Relaxed crystal structures

YMg9Ag3 (C2/m), relaxed in r2SCAN:
{"group": "C2/m", "cell": {"a": 5.624, "b": 13.993, "c": 7.47, "beta": 110.96}, "sites": [["Y", "2a", 0, 0, 0], ["Mg", "2c", 0, 0, 0.5], ["Mg", "8j", 0.0977, 0.3918, 0.2096], ["Mg", "8j", 0.1706, 0.1759, 0.3388], ["Ag", "2d", 0, 0.5, 0.5], ["Ag", "4e", 0.25, 0.25, 0]]}

Y4AgIn3 (P4/mmm), relaxed in r2SCAN:
{"group": "P4/mmm", "cell": {"a": 3.603, "c": 15.968}, "sites": [["Y", "2g", 0, 0, 0.1142], ["Y", "2g", 0, 0, 0.3704], ["Ag", "1c", 0.5, 0.5, 0], ["In", "1d", 0.5, 0.5, 0.5], ["In", "2h", 0.5, 0.5, 0.2407]]}

Y2MgAg3 (P-3m1), relaxed in r2SCAN:
{"group": "P-3m1", "cell": {"a": 4.999, "c": 12.239}, "sites": [["Y", "1a", 0, 0, 0], ["Y", "1b", 0, 0, 0.5], ["Y", "2d", "1/3", "2/3", 0.1789], ["Mg", "2d", "1/3", "2/3", 0.6643], ["Ag", "2c", 0, 0, 0.2533], ["Ag", "2d", "1/3", "2/3", 0.4251], ["Ag", "2d", "1/3", "2/3", 0.9157]]}

Y2MgAg3 (P-3m1), relaxed in r2SCAN:
{"group": "P-3m1", "cell": {"a": 4.998, "c": 6.145}, "sites": [["Mg", "1a", 0, 0, 0], ["Y", "2d", "1/3", "2/3", 0.3135], ["Ag", "1b", 0, 0, 0.5], ["Ag", "2d", "1/3", "2/3", 0.8225]]}

Y4PtAg3 (P4/mmm), relaxed in r2SCAN:
{"group": "P4/mmm", "cell": {"a": 3.579, "c": 14.435}, "sites": [["Y", "2g", 0, 0, 0.1151], ["Y", "2g", 0, 0, 0.3723], ["Pt", "1c", 0.5, 0.5, 0], ["Ag", "1d", 0.5, 0.5, 0.5], ["Ag", "2h", 0.5, 0.5, 0.2467]]}

YAgIn2 (P4/mmm), relaxed in r2SCAN:
{"group": "P4/mmm", "cell": {"a": 4.525, "c": 4.519}, "sites": [["Y", "1a", 0, 0, 0], ["Ag", "1c", 0.5, 0.5, 0], ["In", "2e", 0, 0.5, 0.5]]}

Y4PtAg3 (Im-3m), relaxed in r2SCAN:
{"group": "Im-3m", "cell": {"a": 7.16}, "sites": [["Y", "8c", 0.25, 0.25, 0.25], ["Pt", "2a", 0, 0, 0], ["Ag", "6b", 0, 0.5, 0.5]]}

Y4AgIn3 (Im-3m), relaxed in r2SCAN:
{"group": "Im-3m", "cell": {"a": 7.468}, "sites": [["Y", "8c", 0.25, 0.25, 0.25], ["Ag", "2a", 0, 0, 0], ["In", "6b", 0, 0.5, 0.5]]}
